Relaxed structures from a DFT study of these cases:
- tricarbonyl(trimethylenemethane)ruthenium adsorbed on a full inhibitor layer of aniline (bound by aniline + OH* → C6H6N* + H2O; 4.2 per nm²) on Cu2O(100) with 5.6 bridging OH per nm² (a model of copper's native oxide)
- the reaction O-H* + Ru(tmm)(CO)3 → O-Ru(CO)3(tmm·H)* (Ru(tmm)(CO)3 = tricarbonyl(trimethylenemethane)ruthenium) at a full inhibitor layer of aniline (bound by aniline + OH* → C6H6N* + H2O; 4.2 per nm²) on Cu2O(100) with 5.6 bridging OH per nm² (a model of copper's native oxide)
- the reaction Ru(tmm)(CO)3 → Ru(tmm)(CO)2* + CO (Ru(tmm)(CO)3 = tricarbonyl(trimethylenemethane)ruthenium) at a full inhibitor layer of aniline (bound by aniline + OH* → C6H6N* + H2O; 4.2 per nm²) on Cu2O(100) with 5.6 bridging OH per nm² (a model of copper's native oxide)
- tricarbonyl(trimethylenemethane)ruthenium adsorbed on a full inhibitor layer of aniline (bound by aniline + OH* → C6H6N* + H2O; 4.2 per nm²), less one molecule per cell, on Cu2O(100) with 5.6 bridging OH per nm² (a model of copper's native oxide)
- the reaction Ru(tmm)(CO)3 → Ru(tmm)(CO)2* + CO (Ru(tmm)(CO)3 = tricarbonyl(trimethylenemethane)ruthenium) at a full inhibitor layer of aniline (bound by aniline + OH* → C6H6N* + H2O; 4.2 per nm²), less one molecule per cell, on Cu2O(100) with 5.6 bridging OH per nm² (a model of copper's native oxide)
- the reaction O-H* + Ru(tmm)(CO)3 → O-Ru(CO)3(tmm·H)* (Ru(tmm)(CO)3 = tricarbonyl(trimethylenemethane)ruthenium) at a full inhibitor layer of aniline (bound by aniline + OH* → C6H6N* + H2O; 4.2 per nm²), less one molecule per cell, on Cu2O(100) with 5.6 bridging OH per nm² (a model of copper's native oxide)

They can include metastable forms and reference structures, such as a clean host or a free molecule. Learned potentials proposed many of the starting structures, and made any amorphous part.

A slab (C37Cu64H47N5O38Ru), relaxed in r2SCAN+rVV10 with the first 56 atoms held:
192
Lattice="11.9648 0 0 0 11.9648 0 0 0 30" pbc="T T F"
H 2.984 0.804 6.008
H 8.967 0.816 6.012
H 5.975 3.802 6.002
H 11.955 3.81 6.005
H 2.991 6.791 6.003
H 8.97 6.787 6
H 5.982 9.79 6.003
H 11.963 9.783 6.015
O 5.976 2.989 6.521
O 11.957 2.994 6.521
O 2.989 5.976 6.522
O 8.971 5.975 6.521
O 5.98 8.975 6.521
O 11.962 8.967 6.53
O 2.984 11.954 6.526
O 8.966 11.963 6.525
Cu 1.565 0.014 7.71
Cu 4.402 0.014 7.711
Cu 7.549 0.019 7.712
Cu 10.384 0.017 7.71
Cu 1.411 3.013 7.706
Cu 4.558 3.011 7.706
Cu 7.394 3.013 7.707
Cu 10.54 3.014 7.707
Cu 1.57 6.001 7.707
Cu 4.406 5.999 7.709
Cu 7.552 5.999 7.706
Cu 10.388 6.001 7.708
Cu 1.416 8.988 7.714
Cu 4.563 8.997 7.707
Cu 7.397 8.995 7.708
Cu 10.542 8.988 7.713
O 5.975 0.001 8.656
O 2.984 2.989 8.651
O 8.967 2.991 8.653
O 5.98 5.982 8.652
O 11.962 5.983 8.652
O 2.992 8.972 8.655
O 8.968 8.971 8.656
O 11.957 11.963 8.655
Cu 2.983 1.487 9.713
Cu 5.978 1.505 9.71
Cu 8.969 1.488 9.714
Cu 11.959 1.503 9.708
Cu 2.985 4.491 9.708
Cu 5.98 4.481 9.716
Cu 8.97 4.493 9.71
Cu 11.96 4.482 9.714
Cu 2.989 7.469 9.715
Cu 5.978 7.486 9.708
Cu 8.969 7.469 9.718
Cu 11.961 7.485 9.71
Cu 2.986 10.476 9.71
Cu 5.977 10.463 9.717
Cu 8.969 10.476 9.71
Cu 11.958 10.46 9.715
O 6.026 2.988 10.8
O 11.843 2.996 10.782
O 3.102 5.984 10.815
O 8.857 5.973 10.821
O 6.101 8.969 10.771
O 11.879 8.971 10.779
O 3.099 11.96 10.77
O 8.922 11.959 10.777
Cu 1.528 0.087 11.717
Cu 10.47 0.08 11.746
Cu 1.44 3.109 11.744
Cu 4.442 3.102 11.723
Cu 1.482 8.967 11.741
Cu 4.602 0.047 11.843
Cu 10.404 5.983 11.835
Cu 1.523 6.051 11.809
Cu 4.586 8.945 11.794
Cu 7.498 0.084 11.919
Cu 7.474 2.995 11.936
Cu 10.386 3.045 11.918
Cu 7.556 8.876 11.882
Cu 10.416 8.891 11.899
Cu 4.589 5.846 11.969
Cu 7.444 5.825 12.026
O 0.022 0.199 12.745
O 3.027 8.935 12.741
O 2.952 3.252 12.778
O 11.941 6.066 12.853
O 6.037 0.176 13.01
O 8.966 8.791 13.048
O 8.921 3.03 13.059
O 6.008 5.613 13.197
Cu 2.958 1.558 13.541
Cu 3.033 10.566 13.583
Cu 5.607 1.837 13.717
Cu 2.808 4.874 13.747
Cu 6.065 10.435 13.723
Cu 0.14 10.553 13.661
Cu 0.209 1.713 13.807
Cu 3.158 7.432 13.791
Cu 0.111 7.68 13.791
Cu 9.376 10.416 13.817
Cu 9.338 1.44 13.881
Cu 0.208 4.507 13.851
Cu 6.056 7.366 13.855
Cu 9.306 7.225 13.989
Cu 9.226 4.532 14.102
Cu 6.599 4.271 14.465
O 2.816 0.083 14.635
N 6.413 8.947 14.824
O 9.877 11.897 14.77
C 5.048 3.068 14.921
H 7.436 8.969 14.859
N 0.53 9.164 14.875
H 1.551 9.198 14.929
N 0.705 3.089 14.996
H 1.726 3.12 14.958
H 4.384 5.898 15.126
N 3.387 6.108 15.083
N 9.72 5.912 15.288
H 3.462 0.107 15.36
H 10.735 5.823 15.363
O 4.262 3.452 15.682
H 9.694 11.846 15.72
H 3.905 8.701 15.77
H 0.935 6.873 15.942
O 7.37 3.507 16.041
H 7.243 6.674 15.996
H 10.183 8.392 15.986
H 10.263 2.528 16.088
C 5.952 9.217 16.147
C 0.044 9.494 16.174
C 0.375 3.019 16.379
C 2.932 6.241 16.413
C 4.619 9.049 16.513
O 4.641 0.198 16.619
H 7.756 4.229 16.555
C 9.207 6.043 16.605
C 10.787 9.015 16.64
H 1.752 10.712 16.641
C 1.645 6.666 16.739
C 5.515 0.942 16.801
C 11.055 2.704 16.813
C 7.897 6.472 16.843
H 7.899 9.814 16.82
H 2.371 3.518 17.002
C 0.82 10.3 17.014
C 6.862 9.67 17.103
H 4.834 5.668 17.197
C 1.375 3.251 17.33
C 8.208 0.801 17.401
O 9.041 11.958 17.45
H 11.045 5.433 17.536
C 3.829 5.984 17.453
Ru 6.805 1.997 17.618
C 10.038 5.797 17.703
C 4.212 9.295 17.817
C 10.377 9.283 17.94
C 7.447 6.688 18.141
C 1.288 6.874 18.065
H 3.176 9.132 18.087
C 10.789 2.619 18.171
H 6.437 7.05 18.297
H 0.301 7.259 18.292
H 9.439 8.872 18.294
C 0.401 10.574 18.307
C 6.454 9.92 18.403
H 9.784 2.389 18.486
H 5.524 4.351 18.531
H 4.31 2.972 18.685
C 1.097 3.165 18.685
C 5.34 3.305 18.727
C 3.458 6.155 18.777
C 5.127 9.724 18.772
C 11.167 10.052 18.784
H 1.015 11.203 18.941
C 9.591 6.033 18.993
C 11.78 2.845 19.116
C 2.185 6.613 19.094
H 7.184 10.26 19.128
C 8.297 6.492 19.222
H 7.842 4.105 19.265
C 7.636 3.056 19.431
H 1.887 3.363 19.401
H 5.159 0.748 19.491
C 6.151 1.184 19.523
C 6.285 2.614 19.53
H 4.176 5.949 19.564
H 10.265 5.851 19.823
H 4.806 9.906 19.791
H 10.842 10.264 19.796
H 6.901 0.594 20.037
H 8.389 2.499 19.975
H 1.898 6.776 20.125
H 11.554 2.776 20.174
H 7.949 6.68 20.231

A slab (C36Cu64H47N5O37Ru), relaxed in r2SCAN+rVV10 with the first 56 atoms held:
190
Lattice="11.9648 0 0 0 11.9648 0 0 0 30" pbc="T T F"
H 2.984 0.804 6.008
H 8.967 0.816 6.012
H 5.975 3.802 6.002
H 11.955 3.81 6.005
H 2.991 6.791 6.003
H 8.97 6.787 6
H 5.982 9.79 6.003
H 11.963 9.783 6.015
O 5.976 2.989 6.521
O 11.957 2.994 6.521
O 2.989 5.976 6.522
O 8.971 5.975 6.521
O 5.98 8.975 6.521
O 11.962 8.967 6.53
O 2.984 11.954 6.526
O 8.966 11.963 6.525
Cu 1.565 0.014 7.71
Cu 4.402 0.014 7.711
Cu 7.549 0.019 7.712
Cu 10.384 0.017 7.71
Cu 1.411 3.013 7.706
Cu 4.558 3.011 7.706
Cu 7.394 3.013 7.707
Cu 10.54 3.014 7.707
Cu 1.57 6.001 7.707
Cu 4.406 5.999 7.709
Cu 7.552 5.999 7.706
Cu 10.388 6.001 7.708
Cu 1.416 8.988 7.714
Cu 4.563 8.997 7.707
Cu 7.397 8.995 7.708
Cu 10.542 8.988 7.713
O 5.975 0.001 8.656
O 2.984 2.989 8.651
O 8.967 2.991 8.653
O 5.98 5.982 8.652
O 11.962 5.983 8.652
O 2.992 8.972 8.655
O 8.968 8.971 8.656
O 11.957 11.963 8.655
Cu 2.983 1.487 9.713
Cu 5.978 1.505 9.71
Cu 8.969 1.488 9.714
Cu 11.959 1.503 9.708
Cu 2.985 4.491 9.708
Cu 5.98 4.481 9.716
Cu 8.97 4.493 9.71
Cu 11.96 4.482 9.714
Cu 2.989 7.469 9.715
Cu 5.978 7.486 9.708
Cu 8.969 7.469 9.718
Cu 11.961 7.485 9.71
Cu 2.986 10.476 9.71
Cu 5.977 10.463 9.717
Cu 8.969 10.476 9.71
Cu 11.958 10.46 9.715
O 0.012 2.995 10.793
O 5.988 2.99 10.787
O 3.004 5.976 10.805
O 8.961 5.974 10.807
O 6.024 8.973 10.783
O 11.875 8.972 10.776
O 3.108 11.961 10.781
O 8.91 11.956 10.788
Cu 1.563 0.102 11.774
Cu 10.467 0.115 11.758
Cu 10.465 3.002 11.847
Cu 1.548 3.065 11.816
Cu 1.459 8.897 11.755
Cu 4.518 8.873 11.821
Cu 4.608 0.048 11.867
Cu 7.473 0.022 11.939
Cu 7.451 2.994 11.883
Cu 4.539 3.057 11.9
Cu 4.521 5.934 11.872
Cu 7.489 5.916 11.92
Cu 10.472 5.922 11.869
Cu 1.5 5.969 11.887
Cu 7.475 8.875 11.896
Cu 10.404 8.872 11.88
O 0.024 0.262 12.766
O 2.967 8.793 12.794
O 8.959 2.963 12.913
O 3.03 3.13 12.924
O 5.992 5.865 12.999
O 11.956 5.95 12.964
O 8.935 8.742 12.992
O 6.019 0.093 13.066
Cu 3.117 10.475 13.532
Cu 0.107 10.561 13.57
Cu 3.171 1.487 13.735
Cu 9.069 1.337 13.763
Cu 0.038 7.615 13.796
Cu 9.213 10.371 13.784
Cu 0.409 1.707 13.86
Cu 0.35 4.417 13.945
Cu 9.111 4.474 13.94
Cu 3.182 7.299 13.859
Cu 6.029 7.509 13.883
Cu 6.085 10.379 13.867
Cu 6.054 4.294 13.999
Cu 3.152 4.654 13.963
Cu 9.161 7.176 13.954
Cu 6.147 1.62 14.12
O 3.195 11.892 14.703
N 0.395 9.158 14.803
O 9.545 11.859 14.796
H 1.411 9.199 14.92
N 0.793 3.036 15.148
N 6.297 8.943 15.08
H 10.561 5.738 15.25
N 9.542 5.798 15.185
N 3.489 6.024 15.202
H 1.795 3.11 15.326
H 4.498 5.957 15.349
H 7.296 8.917 15.29
H 3.978 11.823 15.266
O 6.263 3.018 15.405
H 10.32 2.146 15.486
H 3.656 9.285 15.468
H 9.081 11.784 15.641
H 7.189 3.133 15.671
H 1.013 6.936 15.83
H 6.975 6.103 15.965
C 11.775 9.605 16.028
H 10.23 8.121 16.079
H 1.233 11.205 16.247
C 5.606 9.028 16.323
C 10.787 2.436 16.423
C 0.117 2.944 16.391
C 4.227 9.232 16.393
C 9.033 5.785 16.507
C 2.891 6.123 16.484
C 10.655 8.987 16.577
O 7.407 11.459 16.612
C 1.612 6.639 16.688
C 0.374 10.704 16.687
C 6.626 0.334 16.779
C 7.676 5.963 16.787
C 3.764 1.349 17.108
O 2.661 1.055 17.257
Ru 5.586 1.741 17.447
H 4.612 5.297 17.425
H 10.971 5.448 17.363
H 7.388 8.797 17.48
C 6.317 8.951 17.521
H 9.141 1.801 17.598
C 10.131 2.234 17.62
C 0.729 3.302 17.594
H 1.73 3.722 17.588
C 9.924 5.633 17.573
C 3.641 5.746 17.598
C 3.585 9.374 17.616
H 2.514 9.531 17.641
C 10.122 9.448 17.778
C 11.796 11.168 17.873
C 1.132 6.837 17.977
C 7.242 6.025 18.106
H 0.157 7.29 18.112
H 9.284 8.923 18.223
H 6.199 6.224 18.309
H 0.273 0.068 18.354
C 10.682 10.541 18.427
C 5.678 9.087 18.744
C 10.747 2.559 18.824
C 0.063 3.102 18.798
H 7.649 3.227 18.794
C 4.306 9.304 18.802
C 7.201 2.249 18.932
H 5.399 4.178 18.948
C 9.483 5.698 18.884
C 3.158 5.94 18.884
H 7.881 1.433 19.147
C 4.982 3.189 19.075
C 1.9 6.497 19.082
C 8.137 5.904 19.163
C 5.325 0.824 19.371
C 5.876 2.15 19.447
H 3.939 3.13 19.36
H 10.259 10.9 19.358
H 5.977 11.938 19.532
H 4.288 0.668 19.643
H 0.557 3.378 19.723
H 10.202 5.581 19.687
H 3.771 5.663 19.734
H 6.262 9.017 19.656
H 10.234 2.403 19.765
H 3.801 9.406 19.754
H 1.528 6.674 20.084
H 7.785 5.964 20.186

A slab (C37Cu64H47N5O38Ru), relaxed in r2SCAN+rVV10 with the first 56 atoms held:
192
Lattice="11.9648 0 0 0 11.9648 0 0 0 30" pbc="T T F"
H 2.984 0.804 6.008
H 8.967 0.816 6.012
H 5.975 3.802 6.002
H 11.955 3.81 6.005
H 2.991 6.791 6.003
H 8.97 6.787 6
H 5.982 9.79 6.003
H 11.963 9.783 6.015
O 5.976 2.989 6.521
O 11.957 2.994 6.521
O 2.989 5.976 6.522
O 8.971 5.975 6.521
O 5.98 8.975 6.521
O 11.962 8.967 6.53
O 2.984 11.954 6.526
O 8.966 11.963 6.525
Cu 1.565 0.014 7.71
Cu 4.402 0.014 7.711
Cu 7.549 0.019 7.712
Cu 10.384 0.017 7.71
Cu 1.411 3.013 7.706
Cu 4.558 3.011 7.706
Cu 7.394 3.013 7.707
Cu 10.54 3.014 7.707
Cu 1.57 6.001 7.707
Cu 4.406 5.999 7.709
Cu 7.552 5.999 7.706
Cu 10.388 6.001 7.708
Cu 1.416 8.988 7.714
Cu 4.563 8.997 7.707
Cu 7.397 8.995 7.708
Cu 10.542 8.988 7.713
O 5.975 0.001 8.656
O 2.984 2.989 8.651
O 8.967 2.991 8.653
O 5.98 5.982 8.652
O 11.962 5.983 8.652
O 2.992 8.972 8.655
O 8.968 8.971 8.656
O 11.957 11.963 8.655
Cu 2.983 1.487 9.713
Cu 5.978 1.505 9.71
Cu 8.969 1.488 9.714
Cu 11.959 1.503 9.708
Cu 2.985 4.491 9.708
Cu 5.98 4.481 9.716
Cu 8.97 4.493 9.71
Cu 11.96 4.482 9.714
Cu 2.989 7.469 9.715
Cu 5.978 7.486 9.708
Cu 8.969 7.469 9.718
Cu 11.961 7.485 9.71
Cu 2.986 10.476 9.71
Cu 5.977 10.463 9.717
Cu 8.969 10.476 9.71
Cu 11.958 10.46 9.715
O 0.118 3 10.807
O 5.823 2.992 10.784
O 2.888 5.973 10.787
O 8.999 5.977 10.799
O 0.068 8.97 10.785
O 5.9 8.97 10.803
O 3.083 11.959 10.792
O 9.009 11.96 10.756
Cu 10.54 0.117 11.747
Cu 7.395 3.045 11.737
Cu 1.558 0.104 11.791
Cu 10.513 3.08 11.781
Cu 4.393 6.032 11.828
Cu 7.459 6.025 11.816
Cu 7.443 8.917 11.819
Cu 10.51 8.9 11.821
Cu 4.589 11.904 11.848
Cu 7.522 11.883 11.804
Cu 10.501 5.994 11.876
Cu 4.435 9.002 11.94
Cu 1.534 9.075 11.899
Cu 1.56 2.868 11.978
Cu 4.402 2.858 11.963
Cu 1.468 5.954 11.959
O 8.931 3.11 12.739
O 0.054 0.281 12.806
O 5.917 6.114 12.837
O 8.98 8.791 12.839
O 6.088 11.828 12.908
O 11.944 6.019 13.033
O 2.989 2.701 13.15
O 2.956 9.09 13.066
Cu 11.914 10.543 13.533
Cu 8.998 1.464 13.587
Cu 6.204 1.517 13.737
Cu 6.079 4.482 13.666
Cu 9.109 10.432 13.658
Cu 3.073 4.468 13.811
Cu 8.987 4.633 13.806
Cu 11.706 1.759 13.873
Cu 9.039 7.286 13.93
Cu 3.063 7.434 13.884
Cu 6.225 7.611 13.883
Cu 11.934 7.67 13.887
Cu 11.69 4.43 13.962
Cu 6.162 10.304 14.008
Cu 3.568 10.511 14.083
Cu 3.582 1.199 14.153
O 9.037 11.944 14.696
O 6.247 3.045 14.816
N 0.19 9.246 14.882
H 4.411 5.881 15.045
N 3.391 5.95 14.983
H 1.197 9.324 15.052
O 4.353 11.781 15.129
N 11.738 3.045 15.244
N 9.336 5.898 15.171
N 6.677 8.889 15.18
H 7.695 8.976 15.197
H 7.091 3.149 15.277
H 10.354 5.883 15.274
H 9.725 0.002 15.377
H 0.754 3.131 15.49
H 9.115 2.536 15.617
O 2.49 3.012 15.917
H 6.729 5.691 15.882
H 0.032 11.732 15.856
H 6.982 0.887 15.964
C 2.851 1.906 15.99
H 1.157 7.058 16.012
H 4.192 8.323 16.066
C 11.491 9.65 16.086
H 6.486 11.182 16.247
C 2.895 5.837 16.311
C 9.68 2.62 16.544
C 11.046 2.902 16.47
C 8.795 5.767 16.473
C 6.254 8.714 16.518
C 11.515 10.99 16.494
H 10.857 7.685 16.603
C 6.783 0.144 16.734
C 7.426 5.646 16.718
C 1.718 6.458 16.724
H 5.64 2.588 16.897
H 4.515 4.584 16.914
C 4.938 8.399 16.853
C 10.898 8.716 16.925
Ru 3.593 0.466 17.092
C 2.593 10.806 17.133
C 3.62 5.096 17.249
H 8.209 9.111 17.29
O 2.123 9.774 17.278
H 7.718 11.913 17.268
H 10.738 5.737 17.384
C 7.193 8.841 17.547
H 0.843 3.285 17.65
C 9.669 5.724 17.564
C 5.757 0.604 17.712
C 5.263 1.924 17.664
C 11.757 3.022 17.674
C 11.006 11.368 17.729
H 7.985 2.268 17.802
C 9.052 2.449 17.769
H 11.055 0.441 18.032
C 6.96 5.498 18.017
C 1.298 6.361 18.048
H 5.896 5.449 18.197
C 4.59 8.161 18.177
C 10.403 9.088 18.17
H 0.408 6.894 18.36
H 3.566 7.9 18.413
H 5.43 10.592 18.47
C 2.748 1.084 18.62
H 4.877 2.399 18.558
C 3.194 4.99 18.562
C 10.456 10.414 18.579
C 5.134 11.626 18.557
H 9.965 8.328 18.808
C 11.129 2.829 18.895
C 9.196 5.6 18.859
C 6.842 8.605 18.864
C 9.772 2.534 18.954
C 2.027 5.627 18.975
C 7.833 5.486 19.097
C 5.536 8.25 19.191
H 3.78 4.418 19.274
H 10.067 10.708 19.547
H 4.766 11.923 19.532
O 2.217 1.471 19.561
H 7.596 8.694 19.639
H 9.905 5.561 19.679
H 11.713 2.915 19.805
H 9.274 2.403 19.907
H 1.697 5.559 20.004
H 7.451 5.394 20.106
H 5.257 8.052 20.219

A slab (C37Cu64H47N5O38Ru), relaxed in r2SCAN+rVV10 with the first 56 atoms held:
192
Lattice="11.9648 0 0 0 11.9648 0 0 0 30" pbc="T T F"
H 2.984 0.804 6.008
H 8.967 0.816 6.012
H 5.975 3.802 6.002
H 11.955 3.81 6.005
H 2.991 6.791 6.003
H 8.97 6.787 6
H 5.982 9.79 6.003
H 11.963 9.783 6.015
O 5.976 2.989 6.521
O 11.957 2.994 6.521
O 2.989 5.976 6.522
O 8.971 5.975 6.521
O 5.98 8.975 6.521
O 11.962 8.967 6.53
O 2.984 11.954 6.526
O 8.966 11.963 6.525
Cu 1.565 0.014 7.71
Cu 4.402 0.014 7.711
Cu 7.549 0.019 7.712
Cu 10.384 0.017 7.71
Cu 1.411 3.013 7.706
Cu 4.558 3.011 7.706
Cu 7.394 3.013 7.707
Cu 10.54 3.014 7.707
Cu 1.57 6.001 7.707
Cu 4.406 5.999 7.709
Cu 7.552 5.999 7.706
Cu 10.388 6.001 7.708
Cu 1.416 8.988 7.714
Cu 4.563 8.997 7.707
Cu 7.397 8.995 7.708
Cu 10.542 8.988 7.713
O 5.975 0.001 8.656
O 2.984 2.989 8.651
O 8.967 2.991 8.653
O 5.98 5.982 8.652
O 11.962 5.983 8.652
O 2.992 8.972 8.655
O 8.968 8.971 8.656
O 11.957 11.963 8.655
Cu 2.983 1.487 9.713
Cu 5.978 1.505 9.71
Cu 8.969 1.488 9.714
Cu 11.959 1.503 9.708
Cu 2.985 4.491 9.708
Cu 5.98 4.481 9.716
Cu 8.97 4.493 9.71
Cu 11.96 4.482 9.714
Cu 2.989 7.469 9.715
Cu 5.978 7.486 9.708
Cu 8.969 7.469 9.718
Cu 11.961 7.485 9.71
Cu 2.986 10.476 9.71
Cu 5.977 10.463 9.717
Cu 8.969 10.476 9.71
Cu 11.958 10.46 9.715
O 0.121 2.999 10.807
O 5.822 2.992 10.785
O 2.885 5.973 10.787
O 9.008 5.977 10.799
O 0.07 8.97 10.785
O 5.903 8.97 10.803
O 3.09 11.959 10.79
O 9 11.96 10.755
Cu 10.533 0.109 11.743
Cu 7.395 3.044 11.735
Cu 1.561 0.1 11.784
Cu 10.517 3.077 11.781
Cu 4.394 6.028 11.823
Cu 7.465 6.023 11.811
Cu 7.446 8.915 11.818
Cu 10.513 8.899 11.821
Cu 7.516 11.885 11.807
Cu 10.508 5.991 11.88
Cu 4.438 9.003 11.939
Cu 1.536 9.076 11.899
Cu 4.593 11.906 11.851
Cu 1.562 2.865 11.979
Cu 4.403 2.857 11.966
Cu 1.468 5.952 11.963
O 8.933 3.106 12.736
O 0.053 0.276 12.792
O 5.921 6.11 12.828
O 8.983 8.789 12.839
O 6.087 11.834 12.917
O 11.948 6.012 13.043
O 2.959 9.091 13.065
O 2.99 2.698 13.152
Cu 8.998 1.461 13.586
Cu 11.94 10.556 13.55
Cu 6.205 1.524 13.744
Cu 6.082 4.482 13.666
Cu 9.104 10.43 13.657
Cu 3.083 4.466 13.81
Cu 8.993 4.627 13.803
Cu 11.711 1.746 13.872
Cu 9.046 7.284 13.928
Cu 3.068 7.436 13.882
Cu 6.225 7.606 13.877
Cu 11.934 7.67 13.887
Cu 11.694 4.417 13.964
Cu 6.166 10.302 14.005
Cu 3.568 10.511 14.087
Cu 3.581 1.198 14.16
O 9.033 11.942 14.695
O 6.25 3.051 14.824
N 0.192 9.246 14.885
H 4.424 5.886 15.035
N 3.403 5.951 14.976
H 1.198 9.303 15.069
O 4.35 11.78 15.135
N 11.743 3.028 15.244
N 9.345 5.893 15.165
N 6.68 8.885 15.174
H 7.699 8.969 15.189
H 7.096 3.156 15.283
H 10.363 5.878 15.264
H 9.716 11.963 15.38
H 0.758 3.115 15.491
H 9.117 2.532 15.617
O 2.496 3.015 15.925
H 6.739 5.701 15.891
H 0.001 11.727 15.871
H 6.988 0.89 15.97
C 2.854 1.908 15.998
H 1.16 7.034 16.008
H 4.196 8.326 16.065
C 11.488 9.637 16.092
H 6.482 11.187 16.239
C 2.913 5.834 16.306
C 9.683 2.609 16.544
C 11.051 2.883 16.47
C 8.809 5.76 16.47
C 6.259 8.713 16.513
C 11.494 10.976 16.506
H 10.884 7.662 16.603
C 6.783 0.143 16.734
C 7.441 5.647 16.722
C 1.729 6.442 16.721
H 5.64 2.587 16.9
H 4.548 4.6 16.906
C 4.944 8.401 16.85
C 10.91 8.692 16.929
Ru 3.593 0.465 17.098
C 2.592 10.805 17.134
C 3.648 5.102 17.243
H 8.218 9.107 17.282
O 2.12 9.772 17.272
H 7.716 11.903 17.268
H 10.757 5.709 17.368
C 7.2 8.84 17.54
C 9.689 5.705 17.555
C 5.759 0.601 17.713
C 5.264 1.921 17.667
C 11.763 2.994 17.675
H 0.85 3.251 17.651
C 10.981 11.342 17.742
H 7.986 2.265 17.801
C 9.054 2.439 17.769
H 11.016 0.414 18.049
C 6.982 5.501 18.024
C 1.312 6.339 18.044
H 5.918 5.461 18.209
C 4.597 8.165 18.176
C 10.413 9.052 18.177
H 0.416 6.861 18.359
H 3.573 7.906 18.413
H 5.433 10.589 18.47
C 2.754 1.087 18.627
H 4.88 2.396 18.562
C 3.225 4.991 18.556
C 10.447 10.376 18.59
C 5.136 11.623 18.559
H 9.985 8.284 18.811
C 11.134 2.803 18.896
C 9.223 5.584 18.853
C 6.852 8.606 18.859
C 9.774 2.518 18.954
C 2.051 5.613 18.971
C 7.86 5.482 19.098
C 5.546 8.252 19.188
H 3.819 4.426 19.267
H 4.771 11.919 19.535
O 2.226 1.468 19.573
H 7.607 8.693 19.632
H 10.055 10.662 19.56
H 9.936 5.537 19.669
H 11.718 2.884 19.805
H 9.275 2.388 19.906
H 1.723 5.541 20
H 7.483 5.391 20.11
H 5.268 8.055 20.216
